Relaxed structures: amorphous SiO2/HfO2 with an oxide layer of 50% B and 50% Ho

Each slab has the added oxide between SiO2 below and HfO2 above. Learned potentials melted, quenched and relaxed it. DFT then relaxed only its middle, for up to 12 steps.

A slab (B4Hf24Ho4O108Si24), relaxed in r2SCAN:
164
Lattice="10.5 0 0 0 10.5 0 0 0 29" pbc="T T F"
O 6.786 10.088 5.256
O 4.285 0.281 5.449
O 1.712 0.873 5.385
O 9.535 0.22 5.461
O 4.627 8.132 5.516
O 7.779 2.079 5.816
O 3.583 2.873 5.808
O 4.343 5.45 5.763
O 2.183 6.984 5.831
Si 5.308 9.598 5.867
Si 8.001 0.454 5.994
Si 3.167 1.306 6.017
O 9.868 6.897 6.14
Si 0.483 0.132 6.196
Si 3.774 6.914 6.227
O 8.024 4.979 6.407
O 0.832 9.074 6.47
Si 4.42 4.039 6.591
Si 0.841 7.464 6.619
Si 7.532 3.424 6.739
O 5.934 3.531 6.798
Si 8.569 6.41 7.03
O 7.524 7.674 7.272
O 5.565 9.463 7.464
O 7.997 10.326 7.523
O 0.487 0.898 7.643
O 3.092 1.121 7.622
O 3.866 6.94 7.872
Si 7.041 9.083 8.025
O 8.294 2.97 8.091
O 3.903 4.361 8.105
O 1.005 6.893 8.143
O 9.058 6.115 8.54
Si 1.804 0.98 8.588
Si 3.947 5.738 8.978
Si 10.286 6.947 9.218
O 9.8 8.496 9.442
O 2.139 2.197 9.646
O 6.924 8.778 9.586
O 1.82 10.178 9.618
Si 7.885 2.853 9.681
O 6.961 1.522 9.856
O 2.673 5.625 9.926
O 5.281 5.829 9.885
O 4.432 0.915 10.349
O 4.448 3.466 10.291
O 7.074 4.099 10.433
O 9.297 2.769 10.471
Si 3.485 2.231 10.568
O 0.355 6.435 10.648
Si 5.529 4.502 10.817
O 9.197 0.261 10.855
O 2.618 8.002 10.93
Si 9.629 9.215 10.899
Si 5.923 1.052 11.036
Si 1.953 6.501 11.052
Si 1.957 9.469 11.091
Si 6.904 8.655 11.187
Si 9.645 1.647 11.588
O 8.451 8.422 11.678
O 0.495 9.123 11.717
O 6.272 10.078 11.704
O 0.695 1.553 11.946
O 6.141 7.569 12.048
O 5.925 2.121 12.181
O 3.111 2.375 12.164
O 2.638 10.362 12.275
O 5.226 4.867 12.393
O 2.256 5.847 12.475
Si 2.034 1.312 12.816
O 8.876 1.99 12.938
Ho 7.192 5.742 13.233
Hf 3.77 5.834 13.742
Ho 5.296 8.948 13.815
O 3.347 7.923 14.011
Ho 5.064 2.633 14.055
O 7.16 3.64 14.069
Si 8.435 2.658 14.349
O 5.624 6.647 14.326
O 1.921 1.625 14.357
O 5.255 0.491 14.487
O 3.427 4.138 14.634
O 9.648 3.52 15.043
O 8.106 6.023 15.082
O 8.033 1.413 15.29
B 3.464 7.797 15.405
O 6.889 9.018 15.416
Ho 1.57 3.406 15.558
O 2.692 6.655 15.772
Hf 6.53 0.461 16.024
O 0.672 5.472 16.038
O 4.473 8.364 16.036
Hf 6.57 7.111 16.232
O 5.541 2.333 16.292
O 5.539 5.42 16.549
B 1.497 6.479 16.48
Hf 9.181 4.991 16.559
O 8.3 6.652 17.391
O 1.183 7.227 17.541
O 2.118 3.07 17.583
Hf 5.737 3.857 17.56
O 7.726 3.919 17.711
O 9.551 0.341 17.816
O 1.899 0.279 17.908
O 10.12 3.537 17.877
O 6.656 0.303 18.113
O 6.163 7.602 18.226
Hf 0.494 1.661 18.322
O 4.484 4.204 19.002
B 5.952 1.11 19.061
O 4.631 1.268 19.101
B 5.714 8.576 19.085
O 4.499 9.062 19.188
Hf 8.488 0.055 19.387
Hf 2.704 3.743 19.43
O 9.612 5.705 19.437
Hf 7.931 7.018 19.379
Hf 0.642 7.236 19.425
O 9.422 8.481 19.449
Hf 3.03 10.417 19.418
Hf 8.761 3.821 19.517
O 9.543 1.85 19.828
O 6.9 1.729 19.87
O 7.144 5.216 19.939
O 1.699 5.409 19.894
O 6.838 8.902 19.936
O 1.841 1.857 19.953
O 1.699 8.847 19.985
O 2.981 0.091 21.598
O 8.23 0.089 21.596
O 2.981 3.594 21.599
O 8.232 3.59 21.595
O 2.981 7.093 21.598
O 8.23 7.089 21.596
O 0.453 0.092 21.794
O 5.702 0.09 21.791
O 0.453 3.59 21.794
O 5.703 3.59 21.793
O 0.453 7.092 21.793
O 5.702 7.09 21.791
Hf 1.565 1.841 22.082
Hf 6.815 1.84 22.078
Hf 1.566 5.343 22.082
Hf 6.816 5.34 22.078
Hf 1.567 8.842 22.081
Hf 6.815 8.841 22.078
Hf 4.229 0.089 23.183
Hf 9.479 0.089 23.182
Hf 4.23 3.59 23.183
Hf 9.478 3.59 23.182
Hf 4.229 7.089 23.182
Hf 9.478 7.089 23.181
O 0.124 1.839 23.606
O 2.932 1.843 23.556
O 5.374 1.84 23.604
O 8.181 1.843 23.553
O 0.122 5.34 23.604
O 2.932 5.347 23.558
O 5.374 5.339 23.604
O 8.182 5.342 23.554
O 0.124 8.84 23.606
O 2.932 8.843 23.557
O 5.375 8.839 23.602
O 8.181 8.841 23.553

A slab (B4Hf24Ho4O108Si24), relaxed in r2SCAN:
164
Lattice="10.5 0 0 0 10.5 0 0 0 29" pbc="T T F"
O 10.209 9.089 5.363
O 5.078 9.391 5.428
O 7.659 10.104 5.353
O 9.969 1.146 5.45
O 5.818 1.536 5.468
O 4.571 6.675 5.544
O 2.568 8.235 5.563
O 1.618 2.688 5.713
Si 6.171 0 5.929
O 4.926 4.071 5.915
Si 9.177 10.267 5.883
O 2.42 5.132 5.955
Si 4.148 8.184 6.017
O 7.561 3.459 6.103
Si 1.2 8.951 6.077
O 1.77 10.483 6.089
Si 0.911 1.338 6.219
Si 6.017 2.934 6.307
Si 4.015 5.354 6.332
Si 1.333 4.062 6.548
O 10.188 4.301 6.555
Si 8.727 3.839 7.192
O 0.701 8.116 7.381
O 9.097 10.41 7.523
O 6.209 0.022 7.559
O 4.386 8.223 7.64
O 0.667 1.459 7.819
O 5.759 2.565 7.878
O 4.184 5.686 7.941
O 1.819 3.884 8.069
O 8.077 5.046 8.053
O 8.884 2.545 8.165
Si 9.695 1.157 8.409
O 4.233 0.742 8.69
Si 5.887 1.155 8.669
Si 4.749 7.035 8.7
O 9.175 7.37 8.771
O 1.755 6.319 8.868
O 6.361 6.863 8.91
Si 0.97 7.788 8.916
Si 7.98 6.377 9.008
O 2.134 9.127 9.117
Si 1.595 4.803 9.373
Si 3.139 10.36 9.489
O 9.848 0.91 10.013
O 2.141 1.057 10.013
O 6.286 1.425 10.219
O 4.101 7.233 10.202
O 2.611 3.939 10.387
O 0.27 4.807 10.367
O 8.115 5.644 10.516
O 0.533 7.663 10.494
O 4.161 9.812 10.667
Si 2.496 2.361 10.857
O 8.979 3.1 11.045
Si 9.249 4.723 11.142
Si 10.003 1.891 11.302
Si 3.89 8.384 11.333
Si 5.521 2.079 11.513
O 3.882 1.987 11.621
O 1.05 2.493 11.72
O 5.746 3.68 11.675
Si 0.905 8.035 11.989
O 2.44 8.536 12.03
O 10.211 9.047 12.356
O 4.924 8.234 12.589
O 9.67 1.103 12.661
Ho 1.296 4.718 12.721
O 9.61 4.992 12.671
O 6.097 1.287 12.835
Si 5.062 4.585 12.868
O 3.488 4.785 12.904
O 7.736 9.965 12.919
O 5.886 6.05 12.973
O 0.953 6.878 13.15
Si 9.338 10.103 13.153
B 5.576 7.35 13.368
B 6.754 0.236 13.467
O 5.655 3.936 14.241
O 6.01 7.693 14.622
O 9.849 9.923 14.687
O 6.402 0.073 14.768
O 0.727 4.607 14.907
Ho 6.972 5.604 15.102
B 10.495 0.524 15.264
Ho 0.333 6.722 15.251
O 1.333 0.523 15.434
Ho 5.462 2.11 15.446
O 3.988 0.44 15.556
O 9.694 1.574 15.598
O 8.294 4.01 15.737
O 8.779 6.963 15.783
Hf 5.093 9.273 15.795
O 3.639 7.938 15.907
Hf 10.241 3.433 16.163
O 5.617 3.981 16.796
Hf 2.555 0.788 16.985
O 6.908 1.856 17.057
O 3.873 2.493 17.147
O 1.449 6.495 17.166
O 6.587 9.038 17.248
O 1.191 2.398 17.258
O 6.891 5.985 17.393
B 4.453 3.678 17.526
O 1.51 9.432 17.49
O 9.204 9.423 17.493
Hf 7.579 3.755 17.636
Hf 8.172 7.634 17.577
O 9.776 4.839 17.706
Hf 2.825 7.917 17.695
O 4.101 9.809 17.832
Hf 8.192 0.605 17.962
O 9.114 2.488 18.093
O 4.116 4.573 18.496
Hf 0.536 5.843 18.915
O 4.406 7.442 18.889
O 9.654 7.408 18.927
Hf 0.198 9.297 19.021
Hf 0.429 2.217 19.116
Hf 5.619 5.797 19.065
Hf 5.588 9.207 19.081
O 6.89 0.26 19.417
O 9.672 0.512 19.388
O 1.719 0.673 19.372
O 1.307 4.066 19.534
O 6.95 4.268 19.474
O 1.652 7.638 19.506
O 6.907 7.615 19.463
O 0.428 2.326 21.152
O 5.679 2.328 21.157
O 0.433 5.829 21.155
O 5.682 5.827 21.156
O 0.431 9.331 21.155
O 5.682 9.33 21.157
O 2.957 2.328 21.355
O 8.207 2.327 21.352
O 2.961 5.826 21.353
O 8.21 5.827 21.35
O 2.96 9.328 21.353
O 8.209 9.328 21.359
Hf 1.846 0.577 21.638
Hf 7.096 0.577 21.642
Hf 1.847 4.077 21.639
Hf 7.096 4.077 21.639
Hf 1.848 7.577 21.639
Hf 7.098 7.577 21.641
Hf 4.432 2.327 22.744
Hf 9.683 2.326 22.74
Hf 4.434 5.826 22.743
Hf 9.683 5.826 22.74
Hf 4.434 9.328 22.742
Hf 9.686 9.326 22.744
O 0.481 0.578 23.112
O 5.73 0.579 23.114
O 0.479 4.077 23.11
O 5.729 4.076 23.113
O 0.481 7.579 23.111
O 5.731 7.575 23.113
O 3.288 0.578 23.166
O 8.54 0.579 23.168
O 3.287 4.078 23.168
O 8.538 4.077 23.163
O 3.29 7.578 23.165
O 8.539 7.574 23.167

A slab (B4Hf24Ho4O108Si24), relaxed in r2SCAN:
164
Lattice="10.5 0 0 0 10.5 0 0 0 29" pbc="T T F"
O 7.376 3.233 5.023
O 6.539 0.26 5.431
Si 7.037 1.801 5.808
O 9.09 5.178 5.924
O 6.461 5.6 5.978
Si 7.638 4.477 6.064
O 8.537 1.467 6.336
O 4.227 7.091 6.437
O 10.352 9.984 6.393
O 5.668 2.308 6.548
O 6.605 8.215 6.496
O 0.634 2.072 6.617
Si 6.073 9.755 6.648
O 10.481 7.232 6.652
Si 5.798 6.813 6.806
O 4.453 9.65 6.785
Si 9.944 0.983 6.923
O 2.06 8.692 6.918
O 3.15 3.108 7.013
O 0.946 4.693 7.025
Si 10.15 5.696 7.049
Si 0.469 8.68 7.169
Si 3.575 8.362 7.255
Si 1.544 3.213 7.354
O 7.687 3.846 7.562
Si 4.573 2.698 7.674
O 6.627 10.364 8.064
O 5.784 6.479 8.414
O 9.738 0.863 8.523
O 9.519 5.755 8.542
O 4.537 1.378 8.63
O 5.279 3.87 8.589
O 3.736 7.984 8.844
O 0.088 8.867 8.751
O 1.504 2.949 8.942
Si 6.876 3.673 8.947
Si 5.978 0.838 9.195
O 6.962 2.103 9.434
Si 0.027 10.309 9.476
Si 4.953 7.214 9.585
O 1.548 0.398 9.672
O 7.682 4.524 10.001
Si 9.052 5.427 10.085
Si 1.767 1.932 10.179
O 6.026 8.081 10.439
O 5.58 0.096 10.542
O 4.205 6.203 10.587
O 10.253 4.66 10.797
O 9.794 10.287 10.926
O 3.137 2.174 10.981
O 8.462 6.555 11.157
O 0.59 2.04 11.368
Si 5.865 9.325 11.479
Si 4.651 5.611 12.003
Si 10.23 0.807 12.104
O 6.215 5.347 12.076
Si 3.926 2.703 12.305
O 3.777 4.316 12.279
O 4.488 8.906 12.309
Si 7.67 5.965 12.498
O 6.994 9.725 12.523
O 5.404 2.196 12.555
Ho 10.268 3.8 12.659
O 9.121 1.611 12.943
O 0.825 0.052 13.048
O 8.569 4.809 13.137
O 4.319 6.672 13.244
B 4.491 8.047 13.341
Ho 6.92 1.054 13.622
O 0.972 5.388 13.646
B 0.397 6.509 13.619
O 10.313 7.622 13.592
O 3.026 2.336 13.658
O 7.278 7.059 13.659
B 0.845 10.009 14.272
O 4.749 8.424 14.637
O 4.813 0.621 14.753
Ho 8.567 8.236 14.94
O 1.963 9.475 14.869
Si 3.871 1.925 14.969
O 10.262 9.919 15.123
O 6.634 4.653 15.247
O 7.737 10.214 15.231
Ho 5.754 6.481 15.32
O 4.718 3.056 15.703
O 7.354 2.224 15.855
Hf 3.819 9.685 15.854
O 2.783 1.28 16.033
Si 6.275 3.414 16.151
O 10.255 7.194 16.35
Hf 8.789 0.809 16.482
O 7.35 7.275 16.508
O 0.161 1.748 16.625
Hf 0.824 8.821 16.63
O 2.781 7.94 16.68
Si 1.63 1.495 17.224
O 9.497 9.623 17.507
O 4.77 9.761 17.505
O 5.036 6.403 17.581
O 6.086 3.862 17.717
O 1.712 10.423 17.786
O 8.663 5.101 18.056
O 1.613 5.37 18.087
Hf 10.249 6.34 18.183
Hf 3.208 6.753 18.248
O 7.853 0.884 18.277
O 2.25 2.531 18.282
Hf 7.014 6.641 18.363
O 1.07 7.928 18.609
O 5.46 1.521 19.014
O 8.874 7.513 19.077
O 6.594 8.411 19.18
B 6.882 1.358 19.271
Hf 8.594 9.502 19.358
Hf 5.067 9.803 19.427
O 10.384 2.817 19.485
Hf 5.41 3.616 19.544
Hf 1.581 3.933 19.54
O 3.525 8.205 19.54
Hf 8.805 3.885 19.675
Hf 1.765 9.504 19.685
O 3.58 4.78 19.814
O 7.261 2.594 19.916
O 6.793 5.193 20
O 3.332 0.18 20.15
O 10.443 5.302 20.095
O 10.396 10.224 20.099
O 6.941 0.154 20.173
O 5.176 4.038 21.749
O 8.679 4.043 21.744
O 1.677 9.289 21.747
O 5.185 9.29 21.745
O 8.675 9.291 21.748
O 1.682 4.038 21.75
O 1.678 1.314 21.947
O 5.181 1.314 21.941
O 8.679 1.319 21.932
O 1.681 6.563 21.943
O 5.179 6.566 21.939
O 8.678 6.566 21.94
Hf 3.428 0.201 22.23
Hf 6.931 0.198 22.23
Hf 10.427 0.201 22.231
Hf 3.43 5.449 22.235
Hf 6.928 5.45 22.23
Hf 10.429 5.452 22.23
Hf 1.679 2.787 23.335
Hf 5.181 2.783 23.332
Hf 8.679 2.785 23.326
Hf 1.679 8.035 23.331
Hf 5.18 8.035 23.33
Hf 8.678 8.036 23.331
O 3.428 4.077 23.709
O 6.928 4.076 23.7
O 10.427 4.079 23.702
O 3.429 9.328 23.699
O 6.928 9.327 23.706
O 10.424 9.328 23.703
O 3.431 1.636 23.758
O 6.933 1.634 23.755
O 10.424 1.637 23.758
O 3.431 6.887 23.758
O 6.928 6.885 23.757
O 10.429 6.887 23.756

A slab (B4Hf24Ho4O108Si24), relaxed in r2SCAN:
164
Lattice="10.5 0 0 0 10.5 0 0 0 29" pbc="T T F"
O 6.931 1.698 5.305
O 6.355 4.455 5.535
O 7.755 9.486 5.529
O 8.863 3.273 5.654
O 6.727 7.056 5.804
Si 7.271 3.165 5.949
O 9.401 7.14 5.892
Si 6.895 0.259 6.107
O 0.881 2.665 6.142
O 5.298 10.439 6.109
O 4.234 6.1 6.22
Si 8.002 7.991 6.191
Si 5.842 5.8 6.35
O 1.516 6.285 6.358
O 3.029 1.208 6.727
O 3.01 3.944 6.75
Si 10.006 3.238 6.792
Si 2.876 5.554 6.943
Si 10.464 6.344 6.899
Si 2.219 2.569 7.061
O 10.113 4.796 7.237
Si 4.367 0.51 7.313
O 7.133 3.147 7.562
O 7.339 0.576 7.666
O 8.03 8.326 7.776
O 6.109 5.636 7.937
O 9.803 2.257 8.11
O 5.075 1.674 8.215
O 10.271 7.116 8.322
O 4.183 9.731 8.275
Si 6.678 1.872 8.432
O 2.779 5.827 8.543
O 1.797 2.549 8.641
Si 8.895 7.682 8.981
O 0.676 0.121 9.137
Si 0.449 1.731 9.09
O 5.714 7.906 9.081
Si 6.386 6.473 9.285
O 7.977 6.558 9.627
Si 5 9.221 9.646
O 4.135 3.966 9.931
O 6.517 2.47 9.981
Si 2.908 5.056 10.012
O 9.38 8.831 10.018
Si 0.337 9.504 10.296
O 1.455 8.372 10.374
O 6.203 10.132 10.389
O 10.221 2.134 10.465
O 1.647 4.152 10.549
O 5.809 5.839 10.622
Si 5.143 3.007 10.784
O 3.971 8.839 10.823
O 3.037 6.333 11.023
Si 2.718 7.906 11.294
O 4.325 1.75 11.434
O 0.245 10.348 11.701
Si 9.933 1.254 11.799
Si 6.988 10.365 11.84
O 8.353 0.821 11.861
O 7.926 4.79 11.885
Si 0.912 3.828 11.966
O 10.206 4.843 11.979
Si 6.395 5.25 12.008
O 5.588 3.849 12.13
B 9.038 5.306 12.478
O 7.366 8.897 12.467
B 4.677 1.333 12.706
O 0.357 2.33 12.702
O 5.962 0.688 12.841
O 2.365 8.217 12.823
O 2.034 4.224 13.035
O 6.274 6.411 13.12
O 9.001 6.22 13.462
Si 6.789 7.876 13.626
O 4.028 1.541 13.851
O 5.379 8.614 13.972
Si 1.866 4.927 14.498
O 1.035 6.339 14.565
Hf 1.906 8.362 14.737
Ho 1.363 1.662 14.903
O 3.415 5.012 14.909
O 7.657 7.775 15.007
O 9.819 1.15 15.062
B 4.737 8.719 15.145
O 7.746 2.456 15.239
O 2.146 10.2 15.169
Ho 5.782 1.249 15.258
B 8.498 1.231 15.291
O 0.928 3.845 15.258
Hf 9.496 6.731 15.322
O 7.662 0.141 15.547
O 3.752 7.785 15.489
O 0.081 8.468 15.651
O 5.037 9.724 16.01
O 9.24 5.021 16.38
Hf 4.202 5.819 16.508
O 5.927 4.871 16.564
Hf 7.528 3.688 16.965
O 1.734 2.374 17.125
O 1.904 5.545 17.058
Ho 7.319 8.945 17.088
O 5.983 2.214 17.216
Hf 0.464 4.002 17.287
O 5.469 7.432 17.324
O 9.104 7.497 17.352
O 9.284 2.683 17.525
O 2.149 8.21 17.579
Hf 0.16 8.992 17.736
Hf 4.126 8.976 17.914
O 8.921 10.114 18.022
O 3.626 0.348 18.287
O 3.859 5.482 18.478
O 5.941 9.925 18.506
O 0.747 0.146 18.704
O 7.706 4.927 18.682
Hf 2.188 1.586 18.925
O 0.335 5.257 18.947
Hf 2.084 6.504 18.862
Hf 5.552 1.324 18.971
Hf 9.337 1.329 18.995
Ho 5.872 6.099 19.054
Hf 9.085 6.349 19.053
O 0.306 7.8 19.403
O 7.44 2.097 19.454
O 3.95 2.53 19.529
O 0.442 2.593 19.509
O 7.489 7.585 19.481
O 3.847 7.843 19.526
O 2.173 1.291 21.139
O 5.676 1.292 21.139
O 9.171 1.285 21.136
O 2.168 6.54 21.137
O 5.674 6.542 21.134
O 9.177 6.535 21.135
O 2.174 3.816 21.328
O 5.673 3.818 21.325
O 9.173 3.811 21.331
O 2.174 9.066 21.328
O 5.673 9.068 21.326
O 9.175 9.063 21.328
Hf 0.424 2.697 21.62
Hf 3.923 2.701 21.62
Hf 7.422 2.698 21.621
Hf 0.423 7.946 21.621
Hf 7.423 7.949 21.616
Hf 3.922 7.952 21.618
Hf 2.174 0.033 22.721
Hf 5.674 0.034 22.719
Hf 9.174 0.032 22.719
Hf 2.173 5.284 22.719
Hf 5.674 5.285 22.716
Hf 9.174 5.283 22.72
O 0.421 1.323 23.091
O 3.924 1.326 23.091
O 7.424 1.325 23.095
O 0.425 4.133 23.146
O 3.924 4.135 23.145
O 7.42 4.135 23.146
O 0.421 6.574 23.096
O 3.922 6.576 23.087
O 7.423 6.576 23.087
O 0.424 9.382 23.147
O 3.925 9.384 23.147
O 7.422 9.383 23.143

A slab (B4Hf24Ho4O108Si24), relaxed in r2SCAN:
164
Lattice="10.5 0 0 0 10.5 0 0 0 29" pbc="T T F"
O 0.493 5.216 5.256
O 2.573 7.153 5.443
O 10.473 7.84 5.698
O 10.097 2.412 5.859
Si 1.056 6.641 5.881
O 5.292 7.533 5.963
O 3.752 9.564 5.996
O 7.954 8.522 6.109
Si 0.107 3.94 6.248
O 7.368 5.939 6.323
Si 3.743 7.962 6.296
O 5.491 1.182 6.462
Si 6.806 7.455 6.579
O 10.063 10.273 6.586
O 2.925 1.389 6.734
Si 9.496 8.738 6.651
Si 4.159 0.345 6.888
O 8.011 1.134 6.996
Si 9.605 1.288 6.967
O 1.523 3.655 6.952
O 6.892 3.44 7.116
O 9.396 4.462 7.185
Si 7.82 4.749 7.349
Si 6.64 1.864 7.393
O 1.114 6.364 7.473
Si 2.595 2.684 7.625
O 3.906 3.559 7.944
O 3.295 7.754 7.86
O 6.683 7.696 8.191
O 9.544 8.254 8.212
O 5.128 5.672 8.412
O 4.412 10.347 8.424
O 10.08 1.79 8.461
Si 2.109 6.927 8.605
O 7.615 5.301 8.867
O 6.284 1.548 8.959
O 2.072 2.208 9.061
Si 4.027 4.717 9.065
Si 6.416 6.373 9.075
O 2.713 5.598 9.352
Si 5.309 0.461 9.633
Si 0.593 2.101 9.693
O 1.122 7.654 9.673
Si 9.998 7.909 9.738
O 4.839 4.219 10.415
O 6.32 9.971 10.449
O 0.438 3.497 10.508
O 9.105 6.733 10.468
O 6.014 6.598 10.629
O 9.716 9.166 10.678
O 0.414 0.938 10.77
O 4.322 1.09 10.774
Si 5.763 5.16 11.411
Si 9.952 10.453 11.622
O 7.36 4.816 11.692
O 8.404 0.527 11.83
Si 8.659 5.853 11.786
O 3.761 9.287 11.768
Si 7.02 10.192 11.905
Si 0.638 4.004 12.038
O 3.095 7.026 12.111
Si 4.226 0.296 12.184
O 10.014 5.127 12.246
O 2.126 4.566 12.412
B 3.164 8.318 12.554
O 7.273 8.769 12.596
O 4.833 5.22 12.728
O 5.792 0.363 12.816
O 0.232 2.76 13.035
Si 3.24 5.64 12.995
O 0.182 10.117 12.986
O 8.311 6.767 13.094
O 3.413 0.876 13.444
B 8.095 8.067 13.403
O 2.745 8.669 13.799
Ho 1.595 0.013 14.479
Si 10.021 2.671 14.489
O 8.662 8.645 14.525
O 8.878 1.511 14.645
O 3.17 5.912 14.563
O 9.313 4.075 14.846
O 10.234 6.901 15.014
B 9.881 8.225 15.074
Ho 4.897 0.673 15.2
O 5.499 9.138 15.433
O 0.697 2.164 15.49
Ho 3.781 7.734 15.524
B 8.046 1.388 15.707
O 6.742 1.862 15.664
O 0.148 9.128 15.747
Hf 9.346 5.557 16.089
O 3.199 1.528 16.243
O 2.702 9.515 16.204
O 7.838 6.766 16.801
O 8.369 0.895 16.98
Hf 1.749 2.188 17.245
Ho 6.643 8.934 17.216
O 0 4.418 17.364
O 7.95 3.986 17.455
O 2.646 7.216 17.461
O 5.3 7.168 17.466
Hf 1.342 8.968 17.503
O 5.561 0.454 17.552
O 5.416 3.874 17.62
O 2.595 4.026 17.591
O 0.064 7.164 17.619
O 0.689 0.421 17.732
Hf 6.731 2.214 17.811
Hf 6.626 5.544 17.942
Hf 1.543 5.649 18.098
O 8.353 9.191 18.652
Hf 9.556 0.471 18.927
O 3.016 1.949 18.995
O 2.971 9.254 18.951
Hf 4.239 0.326 19.096
Hf 4.017 3.798 19.091
Hf 9.357 3.88 19.074
Hf 4.075 7.444 19.093
Hf 9.312 7.49 19.14
O 8.205 2.084 19.214
O 8.18 5.759 19.271
O 0.2 2.311 19.407
O 5.499 2.159 19.542
O 2.989 5.657 19.491
O 5.482 9.047 19.484
O 0.223 9.088 19.512
O 0.227 5.573 19.629
O 5.473 5.66 19.578
O 4.337 0.397 21.188
O 9.588 0.394 21.184
O 4.337 3.901 21.19
O 9.589 3.896 21.18
O 4.336 7.397 21.191
O 9.586 7.395 21.181
O 1.617 0.394 21.387
O 6.867 0.394 21.374
O 1.618 3.893 21.384
O 6.867 3.894 21.375
O 1.617 7.396 21.386
O 6.864 7.392 21.382
Hf 0.504 2.143 21.669
Hf 5.752 2.143 21.665
Hf 0.505 5.644 21.666
Hf 5.75 5.641 21.673
Hf 0.503 9.143 21.669
Hf 5.752 9.144 21.668
Hf 3.091 0.394 22.776
Hf 8.338 0.391 22.766
Hf 3.09 3.893 22.776
Hf 8.34 3.891 22.765
Hf 3.09 7.394 22.777
Hf 8.341 7.39 22.767
O 4.387 2.147 23.142
O 9.635 2.146 23.14
O 9.636 5.641 23.137
O 4.389 9.146 23.146
O 9.636 9.14 23.14
O 1.944 2.144 23.201
O 7.194 2.141 23.189
O 1.944 5.644 23.197
O 4.387 5.644 23.152
O 7.195 5.639 23.195
O 1.946 9.144 23.2
O 7.195 9.145 23.19

A slab (B4Hf24Ho4O108Si24), relaxed in r2SCAN:
164
Lattice="10.5 0 0 0 10.5 0 0 0 29" pbc="T T F"
O 1.396 0.926 5.367
O 4.021 1.155 5.408
O 2.792 8.955 5.413
O 6.609 2.054 5.562
O 0.823 3.657 5.672
Si 2.76 0.124 5.827
O 9.337 1.757 5.814
O 4.731 3.863 5.937
O 4.261 6.503 5.864
Si 0.438 2.083 6.057
Si 5.057 2.26 6.095
Si 2.963 7.455 6.244
O 1.676 6.366 6.261
O 9.622 5.495 6.473
Si 7.914 2.068 6.567
Si 0.707 5.04 6.61
Si 5.08 5.308 6.662
O 6.716 5.609 6.674
Si 8.201 5.135 7.243
O 8.079 3.522 7.271
O 2.84 0.066 7.446
O 0.707 1.94 7.639
O 5.08 1.998 7.707
O 3.342 8.028 7.721
O 7.493 1.018 7.758
O 5.368 9.921 8.021
O 1.086 4.467 8.123
O 4.499 5.243 8.191
Si 3.788 9.513 8.214
Si 6.01 0.874 8.437
O 8.447 5.785 8.7
Si 0.792 3.009 8.841
O 8.288 9.318 9.477
O 0.597 9.432 9.476
O 9.929 3.395 9.676
Si 4.06 5.798 9.7
O 1.916 2.504 9.848
O 2.553 6.398 9.752
O 3.334 9.605 9.767
O 6.192 0.802 10.022
O 9.834 1.034 10.033
Si 9.682 9.961 10.069
Si 9.049 5.801 10.212
O 5.098 6.952 10.258
O 0.102 6.182 10.398
Si 1.891 9.553 10.474
O 8.215 7.047 10.782
Si 9.514 2.38 10.893
O 3.939 4.741 10.925
Si 8.017 8.591 10.949
O 5.604 3.021 11.043
Si 1.548 6.591 11.028
Si 6.477 1.71 11.324
O 8.542 4.655 11.291
O 1.744 0.357 11.413
Si 1.772 1.963 11.364
O 8.056 2.089 11.45
O 1.716 8.244 11.406
O 9.296 9.399 11.606
Si 5.612 7.202 11.791
O 6.612 8.604 11.784
Si 4.348 3.553 11.94
O 0.295 2.475 11.989
O 3.023 2.583 12.112
O 6.332 5.841 12.277
O 1.886 6.069 12.484
O 5.991 1.059 12.695
Si 7.714 5.096 12.669
O 4.594 7.704 12.906
O 8.639 6.247 13.363
O 4.818 3.606 13.469
O 7.497 3.815 13.615
Ho 2.521 7.875 13.648
O 3.464 9.92 13.566
Ho 5.713 9.577 13.962
B 3.388 0.558 14.273
Hf 6.209 2.453 14.416
O 2.376 1.4 14.597
Ho 0.599 2.868 14.625
O 0.046 4.924 14.63
O 7.392 0.704 14.739
Si 9.441 6.025 14.749
O 9.715 1.338 14.799
B 8.734 0.452 14.874
O 4.607 0.875 14.957
O 1.022 9.124 14.992
O 9.048 9.553 15.039
B 10.22 8.821 15.073
O 9.919 7.472 15.335
O 6.128 8.219 15.607
O 3.137 7.725 15.702
O 8.22 5.811 15.855
O 5.414 2.942 16.201
O 2.018 3.38 16.22
O 8.603 3.456 16.268
Hf 3.428 1.96 16.464
B 7.984 4.64 16.495
Hf 4.814 7.377 16.913
Ho 8.115 8.253 16.98
Hf 1.908 8.689 17.049
O 2.684 0.318 17.348
O 4.152 5.544 17.25
O 7.485 10.135 17.496
O 7.205 4.708 17.637
O 0.048 9.305 17.594
O 0.124 4.681 17.771
Hf 2.379 4.726 17.78
O 1.516 6.915 17.998
O 3.769 8.649 18.055
O 3.552 3.117 18.191
Hf 5.62 3.291 18.236
Hf 9.211 3.254 18.226
O 6.393 7.33 18.196
O 10.435 1.797 18.434
O 5.128 1.264 18.47
O 7.441 2.342 18.79
O 8.94 7.022 18.756
Hf 0.088 0.017 19.167
Hf 7.029 0.379 19.174
Hf 3.793 10.375 19.16
Hf 0.153 6.024 19.271
Hf 7.244 5.979 19.347
O 5.704 4.607 19.722
O 1.802 4.766 19.704
O 1.9 9.834 19.75
O 8.943 4.62 19.762
O 5.523 9.661 19.826
O 8.826 9.961 19.812
O 0.182 0.588 21.413
O 3.691 0.588 21.415
O 7.181 0.588 21.416
O 0.186 5.839 21.413
O 3.689 5.837 21.414
O 7.184 5.838 21.414
O 0.186 3.308 21.602
O 3.688 3.307 21.604
O 7.19 3.308 21.606
O 0.182 8.559 21.617
O 3.685 8.558 21.614
O 7.18 8.557 21.615
Hf 1.937 4.422 21.891
Hf 5.438 4.425 21.891
Hf 8.937 4.422 21.893
Hf 1.933 9.67 21.898
Hf 5.433 9.675 21.903
Hf 8.93 9.671 21.9
Hf 0.184 1.835 22.997
Hf 3.686 1.836 22.998
Hf 7.186 1.837 23
Hf 0.182 7.081 23.003
Hf 3.684 7.082 23.003
Hf 7.18 7.082 23.004
O 1.934 0.536 23.37
O 5.434 0.54 23.379
O 8.931 0.536 23.372
O 1.935 2.978 23.416
O 5.436 2.982 23.418
O 8.938 2.98 23.422
O 1.933 5.783 23.369
O 5.435 5.785 23.373
O 8.934 5.785 23.371
O 1.933 8.225 23.425
O 5.431 8.229 23.432
O 8.93 8.226 23.427
